Relaxed structures from a DFT study of Cl substituting for Si at the coincidence interface of tetragonal MoSi2(110) with N-terminated TiN(111)

They can include metastable forms and reference structures, such as a clean host or a free molecule. Learned potentials proposed many of the starting structures, and made any amorphous part.

A periodic cell (ClMo26N36Si51Ti27), relaxed in r2SCAN with the first 30 atoms held:
141
Lattice="9.0347 0 0 4.4959 7.8367 0 1.022 0.5919 23.6454" pbc="T T T"
Ti 1.481 0.875 19.153
Ti 4.508 0.895 19.246
Ti 7.517 0.874 19.198
Ti 2.994 3.488 19.2
Ti 5.972 3.499 19.177
Ti 9.009 3.476 19.153
Ti 4.486 6.066 19.177
Ti 10.533 6.091 19.246
Ti 7.482 6.087 19.255
N 4.514 2.606 20.216
N 9.011 5.101 20.225
N 6.029 5.245 20.211
N 12.02 5.245 20.216
N 7.388 7.903 20.225
N 10.524 2.616 20.314
N 10.594 7.89 20.313
N 7.52 2.629 20.369
N 13.536 7.84 20.369
Mo 9.047 1.76 21.849
Si 6.799 3.035 22.034
Si 11.227 3.023 22.005
Si 9.047 4.551 21.963
Si 13.53 7.013 22.034
Si 6.929 8.209 21.963
Si 11.17 8.223 22.036
Mo 4.515 1.828 22.251
Mo 6.718 5.645 22.257
Mo 11.346 5.633 22.251
Si 4.536 4.381 22.397
Si 8.975 6.952 22.472
Si 6.916 0.526 0.715
Si 9.107 1.795 0.658
Mo 6.884 3.108 0.738
Mo 4.601 7.05 0.739
Si 2.36 0.538 0.771
Si 4.625 1.806 0.771
Mo 2.345 3.111 0.816
Si 4.637 4.439 0.823
Si 9.155 4.405 0.771
Si 11.382 5.739 0.771
Mo 9.149 7.052 0.811
Si 6.844 5.717 0.861
Mo 3.504 1.157 3.036
Mo 8.021 1.166 3.009
Si 5.777 2.476 3.016
Si 10.276 2.472 3.037
Si 3.47 3.762 3.038
Si 8.001 3.759 3.024
Mo 5.746 5.081 3.036
Mo 10.262 5.088 3.036
Si 8.024 6.401 3.044
Si 12.537 6.404 3.016
Si 5.722 7.694 3.025
Si 10.259 7.695 3.044
Si 2.386 0.522 5.291
Si 6.919 0.527 5.273
Si 4.627 1.818 5.299
Si 9.137 1.812 5.315
Mo 2.374 3.127 5.278
Mo 6.884 3.132 5.28
Si 4.635 4.437 5.302
Si 9.155 4.435 5.291
Si 6.869 5.731 5.298
Si 11.394 5.733 5.299
Mo 4.622 7.037 5.28
Mo 9.145 7.049 5.289
Mo 3.495 1.173 7.536
Mo 8.078 1.198 7.492
Mo 5.75 5.083 7.54
Mo 10.271 5.072 7.537
Si 10.295 7.715 7.508
Si 5.791 2.445 7.595
Si 10.277 2.472 7.566
Si 3.479 3.768 7.558
Si 8.01 3.778 7.577
Si 8.029 6.403 7.552
Si 12.518 6.431 7.595
Si 5.743 7.692 7.577
Si 4.62 4.429 9.742
Mo 9.213 7.089 9.697
Si 2.486 0.423 9.847
Si 4.538 1.854 9.785
Mo 2.364 3.122 9.81
Mo 6.832 3.163 9.818
Si 9.118 4.57 9.847
Si 11.381 5.639 9.786
Si 6.89 5.743 9.752
Mo 4.624 6.977 9.818
Si 9.175 1.835 9.851
Cl 6.898 0.519 10.58
Mo 1.378 0.938 11.982
Mo 9.014 3.353 11.983
Si 3.051 3.52 12.132
Si 9.058 6.999 12.138
Si 6.04 3.52 12.155
Si 4.538 6.113 12.155
N 4.527 2.817 12.965
N 5.87 5.153 13.014
N 12.211 5.15 12.966
N 7.34 2.712 13.11
N 10.729 2.734 13.092
N 9.017 5.346 13.07
N 13.519 7.642 13.11
N 7.604 7.786 13.069
N 10.349 7.746 13.233
Ti 9.012 1.739 14.114
Ti 5.994 1.645 14.24
Ti 11.925 7.005 14.241
Ti 3.028 1.67 14.293
Ti 7.582 4.415 14.289
Ti 10.47 4.419 14.294
Ti 6.083 7.005 14.289
Ti 4.503 4.361 14.471
Ti 8.969 6.945 14.546
N 7.511 0.87 15.436
N 1.486 0.878 15.464
N 4.503 0.903 15.546
N 2.994 3.487 15.517
N 6.002 3.484 15.523
N 9.015 3.477 15.464
N 4.489 6.097 15.523
N 10.539 6.081 15.547
N 7.467 6.078 15.577
Ti 4.497 2.609 16.75
Ti 7.494 2.603 16.674
Ti 10.53 2.619 16.66
Ti 6.025 5.243 16.731
Ti 13.501 7.831 16.674
Ti 9.011 5.239 16.76
Ti 12.014 5.228 16.75
Ti 7.507 7.835 16.76
Ti 10.486 7.827 16.754
N 6.03 1.743 17.947
N 9.005 1.736 17.927
N 2.982 1.75 17.94
N 7.511 4.335 17.935
N 10.516 4.341 17.94
N 5.977 6.984 17.935
N 12.026 6.988 17.946
N 4.492 4.355 17.965
N 9.005 6.968 18.006

A periodic cell (ClMo26N36Si51Ti27), relaxed in r2SCAN with the first 30 atoms held:
141
Lattice="9.0347 0 0 4.4959 7.8367 0 1.022 0.5919 23.6454" pbc="T T T"
Ti 1.481 0.875 19.153
Ti 4.508 0.895 19.246
Ti 7.517 0.874 19.198
Ti 2.994 3.488 19.2
Ti 5.972 3.499 19.177
Ti 9.009 3.476 19.153
Ti 4.486 6.066 19.177
Ti 10.533 6.091 19.246
Ti 7.482 6.087 19.255
N 4.514 2.606 20.216
N 9.011 5.101 20.225
N 6.029 5.245 20.211
N 12.02 5.245 20.216
N 7.388 7.903 20.225
N 10.524 2.616 20.314
N 10.594 7.89 20.313
N 7.52 2.629 20.369
N 13.536 7.84 20.369
Mo 9.047 1.76 21.849
Si 6.799 3.035 22.034
Si 11.227 3.023 22.005
Si 9.047 4.551 21.963
Si 13.53 7.013 22.034
Si 6.929 8.209 21.963
Si 11.17 8.223 22.036
Mo 4.515 1.828 22.251
Mo 6.718 5.645 22.257
Mo 11.346 5.633 22.251
Si 4.536 4.381 22.397
Si 8.975 6.952 22.472
Si 6.914 0.524 0.71
Si 9.104 1.793 0.659
Mo 6.88 3.106 0.738
Mo 4.598 7.047 0.739
Si 2.357 0.535 0.768
Si 4.623 1.804 0.77
Mo 2.342 3.109 0.815
Si 4.634 4.436 0.822
Si 9.152 4.403 0.767
Si 11.38 5.737 0.77
Mo 9.147 7.05 0.812
Si 6.841 5.715 0.861
Mo 3.498 1.155 3.033
Mo 8.016 1.163 3.009
Si 5.772 2.471 3.013
Si 10.273 2.468 3.033
Si 3.464 3.757 3.038
Si 7.995 3.756 3.02
Mo 5.74 5.076 3.038
Mo 10.258 5.082 3.033
Si 8.018 6.397 3.042
Si 12.531 6.4 3.012
Si 5.718 7.69 3.023
Si 10.256 7.693 3.041
Si 2.381 0.518 5.309
Si 6.908 0.521 5.286
Si 4.614 1.812 5.286
Si 9.134 1.808 5.285
Mo 2.357 3.12 5.28
Mo 6.878 3.111 5.288
Si 4.617 4.426 5.309
Si 9.147 4.427 5.291
Si 6.857 5.724 5.285
Si 11.378 5.722 5.286
Mo 4.602 7.045 5.28
Mo 9.136 7.035 5.272
Mo 3.47 1.142 7.489
Mo 5.74 5.083 7.521
Mo 10.264 5.072 7.525
Si 8.008 6.384 7.514
Si 12.538 6.356 7.543
Si 10.235 7.733 7.504
Mo 8.027 1.172 7.576
Si 5.738 2.493 7.587
Si 10.27 2.458 7.595
Si 3.466 3.713 7.609
Si 8.002 3.778 7.565
Si 5.756 7.689 7.568
Si 11.569 7.997 9.606
Si 6.927 5.735 9.719
Mo 9.189 7.019 9.66
Si 2.527 0.465 9.806
Mo 2.29 3.167 9.839
Mo 6.882 3.229 9.802
Si 4.61 4.367 9.754
Si 9.114 4.507 9.799
Si 11.364 5.645 9.822
Mo 4.695 6.939 9.788
Si 9.101 1.755 9.965
Cl 5.592 1.284 10.734
Mo 1.458 0.951 11.999
Mo 8.989 3.355 12.016
Si 3.066 3.555 12.124
Si 4.548 6.176 12.139
Si 9.074 6.861 12.134
Si 6.053 3.615 12.171
N 4.541 2.861 12.972
N 5.88 5.198 13.031
N 12.226 5.186 12.959
N 7.321 2.72 13.101
N 10.734 2.756 13.087
N 9.028 5.298 13.08
N 13.543 7.679 13.123
N 7.623 7.75 13.06
N 10.364 7.698 13.209
Ti 9.017 1.741 14.098
Ti 5.997 1.656 14.232
Ti 11.919 7.011 14.232
Ti 3.032 1.68 14.274
Ti 7.586 4.405 14.32
Ti 10.497 4.412 14.331
Ti 6.098 6.997 14.296
Ti 4.501 4.38 14.468
Ti 8.96 6.972 14.536
N 7.515 0.877 15.429
N 1.494 0.885 15.463
N 4.508 0.908 15.543
N 3.001 3.491 15.519
N 6.003 3.489 15.523
N 9.022 3.475 15.473
N 4.495 6.104 15.528
N 10.539 6.088 15.548
N 7.479 6.081 15.585
Ti 4.493 2.613 16.738
Ti 7.499 2.598 16.674
Ti 10.533 2.623 16.66
Ti 6.032 5.243 16.734
Ti 10.499 7.825 16.749
Ti 13.503 7.836 16.675
Ti 9.013 5.246 16.764
Ti 12.026 5.236 16.759
Ti 7.513 7.837 16.761
N 6.029 1.745 17.944
N 9.007 1.738 17.929
N 2.985 1.751 17.94
N 7.515 4.335 17.935
N 10.52 4.344 17.94
N 5.982 6.987 17.934
N 12.028 6.993 17.948
N 4.495 4.354 17.966
N 9.008 6.973 18.005

A periodic cell (ClMo26N36Si51Ti27), relaxed in r2SCAN with the first 30 atoms held:
141
Lattice="9.0347 0 0 4.4959 7.8367 0 1.022 0.5919 23.6454" pbc="T T T"
Ti 1.481 0.875 19.153
Ti 4.508 0.895 19.246
Ti 7.517 0.874 19.198
Ti 2.994 3.488 19.2
Ti 5.972 3.499 19.177
Ti 9.009 3.476 19.153
Ti 4.486 6.066 19.177
Ti 10.533 6.091 19.246
Ti 7.482 6.087 19.255
N 4.514 2.606 20.216
N 9.011 5.101 20.225
N 6.029 5.245 20.211
N 12.02 5.245 20.216
N 7.388 7.903 20.225
N 10.524 2.616 20.314
N 10.594 7.89 20.313
N 7.52 2.629 20.369
N 13.536 7.84 20.369
Mo 9.047 1.76 21.849
Si 6.799 3.035 22.034
Si 11.227 3.023 22.005
Si 9.047 4.551 21.963
Si 13.53 7.013 22.034
Si 6.929 8.209 21.963
Si 11.17 8.223 22.036
Mo 4.515 1.828 22.251
Mo 6.718 5.645 22.257
Mo 11.346 5.633 22.251
Si 4.536 4.381 22.397
Si 8.975 6.952 22.472
Si 6.918 0.52 0.71
Si 9.107 1.788 0.658
Mo 6.884 3.101 0.738
Mo 4.602 7.042 0.739
Si 2.361 0.531 0.768
Si 4.625 1.799 0.771
Mo 2.344 3.104 0.814
Si 4.637 4.432 0.82
Si 9.155 4.399 0.767
Si 11.382 5.732 0.771
Mo 9.15 7.045 0.811
Si 6.846 5.71 0.861
Mo 3.506 1.145 3.035
Mo 8.021 1.153 3.008
Si 5.779 2.464 3.011
Si 10.276 2.458 3.032
Si 3.468 3.748 3.035
Si 8.001 3.747 3.021
Mo 5.746 5.067 3.034
Mo 10.264 5.076 3.035
Si 8.028 6.389 3.044
Si 12.539 6.392 3.012
Si 5.724 7.681 3.022
Si 10.261 7.683 3.038
Si 2.383 0.5 5.302
Si 6.92 0.508 5.286
Si 4.624 1.795 5.283
Si 9.136 1.791 5.298
Mo 2.361 3.099 5.278
Mo 6.896 3.095 5.279
Si 4.632 4.415 5.309
Si 9.152 4.412 5.298
Si 6.865 5.71 5.276
Si 11.391 5.712 5.279
Mo 4.614 7.037 5.279
Mo 9.14 7.026 5.289
Mo 3.503 1.151 7.54
Si 3.48 3.739 7.54
Mo 5.712 5.036 7.464
Mo 10.284 5.052 7.538
Si 8.012 6.364 7.496
Si 10.289 7.684 7.546
Mo 8.044 1.153 7.58
Si 10.274 2.442 7.579
Si 5.774 2.462 7.56
Si 7.987 3.788 7.592
Si 12.553 6.375 7.553
Si 5.77 7.636 7.605
Si 4.601 4.375 9.701
Mo 9.193 7.023 9.68
Si 6.916 0.506 9.816
Si 2.51 0.572 9.831
Si 4.674 1.758 9.804
Mo 2.406 3.121 9.816
Mo 6.854 3.183 9.807
Si 9.248 4.427 9.766
Si 11.425 5.737 9.775
Mo 4.682 6.942 9.812
Si 9.078 1.74 9.961
Cl 7.048 5.829 10.414
Mo 1.411 0.919 12.039
Mo 9.005 3.333 11.98
Si 9.651 6.75 12.01
Si 3.047 3.521 12.142
Si 6.014 3.47 12.163
Si 4.5 6.117 12.17
N 4.51 2.808 12.982
N 5.852 5.14 13.029
N 12.199 5.151 12.975
N 9.14 5.339 13.028
N 7.338 2.704 13.117
N 10.724 2.747 13.098
N 13.514 7.654 13.124
N 10.454 7.752 13.185
N 7.475 7.881 13.172
Ti 8.999 1.754 14.123
Ti 7.603 4.434 14.243
Ti 3.011 1.719 14.327
Ti 6.012 1.656 14.256
Ti 6.048 6.987 14.324
Ti 11.975 7.002 14.311
Ti 10.499 4.429 14.352
Ti 8.847 7.044 14.364
Ti 4.506 4.365 14.476
N 1.471 0.896 15.482
N 4.504 0.898 15.527
N 7.515 0.882 15.455
N 2.996 3.498 15.54
N 6.01 3.493 15.521
N 9.013 3.489 15.459
N 4.488 6.103 15.542
N 10.514 6.108 15.538
N 7.487 6.09 15.551
Ti 7.505 2.615 16.671
Ti 10.517 2.647 16.682
Ti 6.022 5.251 16.722
Ti 9.011 5.261 16.728
Ti 7.522 7.84 16.748
Ti 10.481 7.824 16.741
Ti 13.488 7.839 16.699
Ti 4.487 2.61 16.753
Ti 12.042 5.223 16.771
N 6.027 1.744 17.941
N 9.005 1.744 17.935
N 2.983 1.753 17.942
N 7.519 4.347 17.925
N 10.508 4.354 17.938
N 5.985 6.984 17.935
N 4.503 4.355 17.971
N 9.004 6.977 17.995
N 12.018 6.994 17.952

A periodic cell (ClMo26N36Si51Ti27), relaxed in r2SCAN with the first 30 atoms held:
141
Lattice="9.0347 0 0 4.4959 7.8367 0 1.022 0.5919 23.6454" pbc="T T T"
Ti 1.481 0.875 19.153
Ti 4.508 0.895 19.246
Ti 7.517 0.874 19.198
Ti 2.994 3.488 19.2
Ti 5.972 3.499 19.177
Ti 9.009 3.476 19.153
Ti 4.486 6.066 19.177
Ti 10.533 6.091 19.246
Ti 7.482 6.087 19.255
N 4.514 2.606 20.216
N 9.011 5.101 20.225
N 6.029 5.245 20.211
N 12.02 5.245 20.216
N 7.388 7.903 20.225
N 10.524 2.616 20.314
N 10.594 7.89 20.313
N 7.52 2.629 20.369
N 13.536 7.84 20.369
Mo 9.047 1.76 21.849
Si 6.799 3.035 22.034
Si 11.227 3.023 22.005
Si 9.047 4.551 21.963
Si 13.53 7.013 22.034
Si 6.929 8.209 21.963
Si 11.17 8.223 22.036
Mo 4.515 1.828 22.251
Mo 6.718 5.645 22.257
Mo 11.346 5.633 22.251
Si 4.536 4.381 22.397
Si 8.975 6.952 22.472
Si 9.099 1.795 0.647
Si 6.91 0.528 0.698
Mo 6.876 3.108 0.731
Mo 4.593 7.051 0.73
Si 2.352 0.538 0.757
Si 4.619 1.807 0.761
Mo 2.338 3.112 0.81
Si 4.63 4.44 0.813
Si 9.147 4.405 0.757
Si 11.376 5.74 0.76
Mo 9.143 7.053 0.805
Si 6.835 5.717 0.851
Mo 3.49 1.159 3.025
Mo 8.008 1.167 2.995
Si 5.764 2.477 2.995
Si 10.262 2.473 3.015
Si 3.453 3.762 3.021
Si 7.985 3.76 3.005
Mo 5.73 5.081 3.022
Mo 10.248 5.09 3.023
Si 8.009 6.402 3.023
Si 12.523 6.406 2.995
Si 5.708 7.696 3.002
Si 10.248 7.698 3.021
Si 2.362 0.524 5.27
Si 6.897 0.53 5.256
Si 4.6 1.818 5.268
Si 9.12 1.817 5.27
Mo 2.343 3.129 5.267
Mo 6.867 3.124 5.263
Si 4.608 4.434 5.277
Si 9.134 4.433 5.269
Si 6.844 5.731 5.259
Si 11.366 5.728 5.264
Mo 4.596 7.047 5.26
Mo 9.12 7.044 5.259
Mo 3.465 1.187 7.5
Mo 8.022 1.187 7.523
Si 5.738 2.486 7.542
Si 7.983 3.776 7.538
Mo 5.724 5.078 7.498
Mo 10.256 5.074 7.526
Si 7.975 6.392 7.467
Si 12.529 6.415 7.505
Si 10.244 7.707 7.48
Si 10.252 2.474 7.588
Si 3.446 3.761 7.551
Si 5.724 7.699 7.554
Mo 9.109 7.078 9.543
Si 6.881 0.552 9.696
Si 4.628 4.402 9.731
Si 11.468 5.687 9.715
Si 6.876 5.761 9.719
Si 2.47 0.435 9.812
Si 4.602 1.768 9.793
Mo 2.365 3.123 9.825
Mo 6.824 3.169 9.79
Si 9.033 4.499 9.765
Mo 4.622 6.977 9.768
Si 9.05 1.75 9.958
Cl 10.402 6.529 11.431
Mo 1.433 0.903 12.019
Mo 8.984 3.389 12.016
Si 3.059 3.514 12.159
Si 6.047 3.484 12.16
Si 4.532 6.129 12.159
N 4.532 2.808 12.995
N 5.867 5.142 13.017
N 12.231 5.134 13.021
N 7.356 2.695 13.131
N 10.716 2.725 13.089
N 13.52 7.66 13.123
N 9.01 5.108 13.213
N 7.455 7.88 13.158
N 10.495 7.856 13.443
Ti 9 1.726 14.129
Ti 8.906 6.943 14.121
Ti 3.024 1.7 14.344
Ti 6.004 1.66 14.29
Ti 7.536 4.394 14.35
Ti 6.052 6.967 14.332
Ti 11.947 7.02 14.319
Ti 10.492 4.401 14.352
Ti 4.51 4.363 14.49
N 1.483 0.88 15.48
N 4.493 0.871 15.537
N 7.537 0.885 15.493
N 3.002 3.486 15.549
N 9.02 3.459 15.489
N 7.528 6.11 15.53
N 10.517 6.085 15.541
N 6.012 3.483 15.557
N 4.499 6.101 15.551
Ti 7.512 2.601 16.724
Ti 10.537 2.617 16.704
Ti 6.019 5.241 16.749
Ti 9.018 5.264 16.728
Ti 7.533 7.817 16.726
Ti 10.478 7.817 16.745
Ti 13.52 7.84 16.719
Ti 4.505 2.642 16.767
Ti 12.056 5.209 16.769
N 2.992 1.739 17.938
N 9.011 1.737 17.944
N 7.526 4.348 17.937
N 10.515 4.352 17.939
N 5.998 6.987 17.938
N 6.027 1.734 17.953
N 4.501 4.356 17.987
N 9.01 6.97 17.992
N 12.021 6.988 17.951

A periodic cell (ClMo26N36Si51Ti27), relaxed in r2SCAN with the first 30 atoms held:
141
Lattice="9.0347 0 0 4.4959 7.8367 0 1.022 0.5919 23.6454" pbc="T T T"
Ti 1.481 0.875 19.153
Ti 4.508 0.895 19.246
Ti 7.517 0.874 19.198
Ti 2.994 3.488 19.2
Ti 5.972 3.499 19.177
Ti 9.009 3.476 19.153
Ti 4.486 6.066 19.177
Ti 10.533 6.091 19.246
Ti 7.482 6.087 19.255
N 4.514 2.606 20.216
N 9.011 5.101 20.225
N 6.029 5.245 20.211
N 12.02 5.245 20.216
N 7.388 7.903 20.225
N 10.524 2.616 20.314
N 10.594 7.89 20.313
N 7.52 2.629 20.369
N 13.536 7.84 20.369
Mo 9.047 1.76 21.849
Si 6.799 3.035 22.034
Si 11.227 3.023 22.005
Si 9.047 4.551 21.963
Si 13.53 7.013 22.034
Si 6.929 8.209 21.963
Si 11.17 8.223 22.036
Mo 4.515 1.828 22.251
Mo 6.718 5.645 22.257
Mo 11.346 5.633 22.251
Si 4.536 4.381 22.397
Si 8.975 6.952 22.472
Si 9.099 1.791 0.649
Si 6.909 0.522 0.696
Mo 6.875 3.103 0.73
Mo 4.592 7.046 0.731
Si 2.352 0.533 0.759
Si 4.617 1.802 0.765
Mo 2.336 3.107 0.807
Si 4.629 4.435 0.816
Si 9.146 4.401 0.759
Si 11.374 5.735 0.765
Mo 9.141 7.048 0.805
Si 6.834 5.712 0.852
Mo 3.487 1.152 3.024
Mo 8.006 1.158 2.993
Si 5.763 2.468 3
Si 10.264 2.465 3.018
Si 3.451 3.753 3.026
Si 7.985 3.752 3.01
Mo 5.728 5.071 3.023
Mo 10.248 5.078 3.024
Si 8.003 6.389 3.022
Si 12.522 6.397 3
Si 5.706 7.685 3.01
Si 10.244 7.687 3.025
Mo 9.103 7.026 5.245
Si 2.356 0.508 5.288
Si 6.901 0.518 5.255
Si 4.594 1.806 5.265
Si 9.127 1.807 5.253
Mo 2.341 3.11 5.278
Mo 6.862 3.118 5.264
Si 4.608 4.423 5.288
Si 9.127 4.418 5.288
Si 6.839 5.715 5.272
Si 11.366 5.713 5.265
Mo 4.598 7.027 5.265
Si 10.2 7.662 7.387
Mo 7.97 1.137 7.45
Mo 3.477 1.16 7.524
Si 5.734 2.483 7.536
Mo 5.727 5.071 7.521
Mo 10.25 5.066 7.524
Si 7.97 6.37 7.498
Si 12.52 6.365 7.536
Si 10.237 2.45 7.607
Si 3.445 3.749 7.572
Si 8.006 3.73 7.591
Si 5.698 7.714 7.59
Si 6.751 0.433 9.44
Mo 9.134 7.044 9.634
Si 6.885 5.742 9.724
Si 2.414 0.472 9.798
Si 4.6 1.783 9.82
Mo 2.41 3.15 9.836
Mo 6.814 3.167 9.813
Si 4.607 4.423 9.751
Si 9.124 4.486 9.798
Si 11.349 5.73 9.819
Mo 4.617 6.961 9.813
Cl 8.238 1.291 11.033
Mo 1.483 0.903 12.098
Mo 9.035 3.464 12.099
Si 9.146 7.052 12.071
Si 3.066 3.529 12.151
Si 6.039 3.526 12.173
Si 4.542 6.109 12.173
N 4.535 2.826 12.995
N 5.877 5.157 13.026
N 12.222 5.154 12.995
N 9.052 5.369 13.04
N 7.642 7.805 13.04
N 10.742 2.743 13.112
N 7.352 2.773 13.165
N 13.578 7.622 13.166
N 10.406 7.78 13.185
Ti 9.033 1.752 14.169
Ti 3.047 1.683 14.312
Ti 6.006 1.654 14.26
Ti 7.599 4.44 14.303
Ti 10.491 4.43 14.314
Ti 6.114 7.008 14.303
Ti 11.938 7.012 14.26
Ti 4.514 4.368 14.491
Ti 8.97 6.946 14.475
N 7.53 0.882 15.444
N 1.502 0.884 15.485
N 4.519 0.897 15.545
N 3.005 3.494 15.532
N 6.015 3.497 15.539
N 9.029 3.488 15.485
N 4.506 6.102 15.539
N 10.542 6.099 15.546
N 7.496 6.095 15.591
Ti 7.5 2.608 16.686
Ti 10.543 2.626 16.674
Ti 6.036 5.249 16.742
Ti 10.51 7.841 16.741
Ti 13.509 7.834 16.686
Ti 4.508 2.622 16.768
Ti 12.031 5.231 16.769
Ti 9.03 5.25 16.76
Ti 7.526 7.846 16.76
N 9.011 1.74 17.935
N 2.989 1.752 17.945
N 7.523 4.344 17.938
N 10.521 4.347 17.945
N 5.991 6.99 17.937
N 6.034 1.743 17.951
N 4.5 4.36 17.968
N 9.013 6.974 18.002
N 12.029 6.992 17.95

A periodic cell (ClMo26N36Si51Ti27), relaxed in r2SCAN with the first 30 atoms held:
141
Lattice="9.0347 0 0 4.4959 7.8367 0 1.022 0.5919 23.6454" pbc="T T T"
Ti 1.481 0.875 19.153
Ti 4.508 0.895 19.246
Ti 7.517 0.874 19.198
Ti 2.994 3.488 19.2
Ti 5.972 3.499 19.177
Ti 9.009 3.476 19.153
Ti 4.486 6.066 19.177
Ti 10.533 6.091 19.246
Ti 7.482 6.087 19.255
N 4.514 2.606 20.216
N 9.011 5.101 20.225
N 6.029 5.245 20.211
N 12.02 5.245 20.216
N 7.388 7.903 20.225
N 10.524 2.616 20.314
N 10.594 7.89 20.313
N 7.52 2.629 20.369
N 13.536 7.84 20.369
Mo 9.047 1.76 21.849
Si 6.799 3.035 22.034
Si 11.227 3.023 22.005
Si 9.047 4.551 21.963
Si 13.53 7.013 22.034
Si 6.929 8.209 21.963
Si 11.17 8.223 22.036
Mo 4.515 1.828 22.251
Mo 6.718 5.645 22.257
Mo 11.346 5.633 22.251
Si 4.536 4.381 22.397
Si 8.975 6.952 22.472
Si 6.927 0.53 0.706
Si 9.115 1.798 0.652
Mo 6.894 3.112 0.73
Mo 4.609 7.054 0.733
Si 2.368 0.541 0.764
Si 4.634 1.809 0.761
Mo 2.354 3.115 0.813
Si 4.645 4.443 0.818
Si 9.165 4.409 0.762
Si 11.392 5.744 0.763
Mo 9.158 7.056 0.805
Si 6.852 5.721 0.857
Mo 3.519 1.166 3.023
Mo 8.037 1.172 3.001
Si 5.796 2.484 2.998
Si 10.292 2.479 3.028
Si 3.485 3.768 3.026
Si 8.023 3.769 3
Mo 5.763 5.089 3.029
Mo 10.282 5.095 3.026
Si 8.042 6.408 3.039
Si 12.555 6.413 3.007
Si 5.737 7.7 3.01
Si 10.276 7.702 3.03
Mo 6.927 3.14 5.248
Si 2.398 0.524 5.266
Si 6.944 0.533 5.261
Si 4.641 1.822 5.266
Si 9.169 1.823 5.297
Mo 2.387 3.138 5.271
Si 9.181 4.446 5.279
Si 4.656 4.452 5.28
Si 6.898 5.748 5.289
Si 11.41 5.739 5.28
Mo 9.167 7.049 5.271
Mo 4.641 7.059 5.28
Mo 3.579 1.205 7.446
Si 5.852 2.524 7.413
Si 3.5 3.793 7.542
Mo 5.783 5.096 7.519
Mo 10.301 5.089 7.533
Si 8.028 6.442 7.546
Si 12.579 6.41 7.542
Si 10.321 7.703 7.522
Mo 8.065 1.191 7.558
Si 10.322 2.45 7.607
Si 8.057 3.805 7.564
Si 5.803 7.717 7.625
Si 4.789 1.906 9.464
Mo 9.237 7.046 9.697
Si 6.938 0.538 9.826
Mo 2.416 3.184 9.793
Mo 6.878 3.192 9.776
Si 4.665 4.449 9.759
Si 9.133 4.522 9.792
Si 11.441 5.741 9.755
Si 6.92 5.845 9.753
Mo 4.626 6.986 9.813
Si 9.165 1.748 9.898
Cl 3.6 0.973 11.023
Mo 8.983 3.292 11.96
Si 9.829 6.537 11.995
Mo 1.356 0.789 12.061
Si 6.035 3.487 12.133
Si 4.533 6.137 12.149
Si 3.027 3.608 12.17
N 4.502 2.852 12.985
N 5.849 5.143 13.017
N 12.179 5.198 12.978
N 9.133 5.265 13.017
N 7.318 2.68 13.108
N 10.731 2.717 13.054
N 13.466 7.644 13.16
N 10.415 7.693 13.169
N 7.364 7.838 13.299
Ti 9.001 1.716 14.1
Ti 5.989 1.636 14.247
Ti 7.589 4.401 14.25
Ti 8.84 7.021 14.346
Ti 11.958 6.98 14.33
Ti 2.985 1.71 14.352
Ti 10.485 4.392 14.394
Ti 6.005 6.942 14.381
Ti 4.5 4.349 14.476
N 1.449 0.884 15.502
N 4.488 0.875 15.518
N 7.498 0.87 15.454
N 2.98 3.481 15.541
N 6 3.48 15.516
N 9.001 3.466 15.463
N 10.49 6.092 15.541
N 4.463 6.085 15.565
N 7.482 6.071 15.559
Ti 4.477 2.601 16.748
Ti 7.494 2.598 16.669
Ti 10.501 2.637 16.692
Ti 6.01 5.232 16.742
Ti 8.993 5.251 16.739
Ti 10.46 7.812 16.734
Ti 13.464 7.835 16.712
Ti 12.034 5.204 16.774
Ti 7.513 7.826 16.755
N 2.979 1.746 17.943
N 6.019 1.733 17.94
N 8.997 1.738 17.939
N 7.512 4.337 17.93
N 10.499 4.347 17.944
N 5.975 6.976 17.938
N 4.494 4.346 17.977
N 8.996 6.968 17.999
N 12.006 6.988 17.956
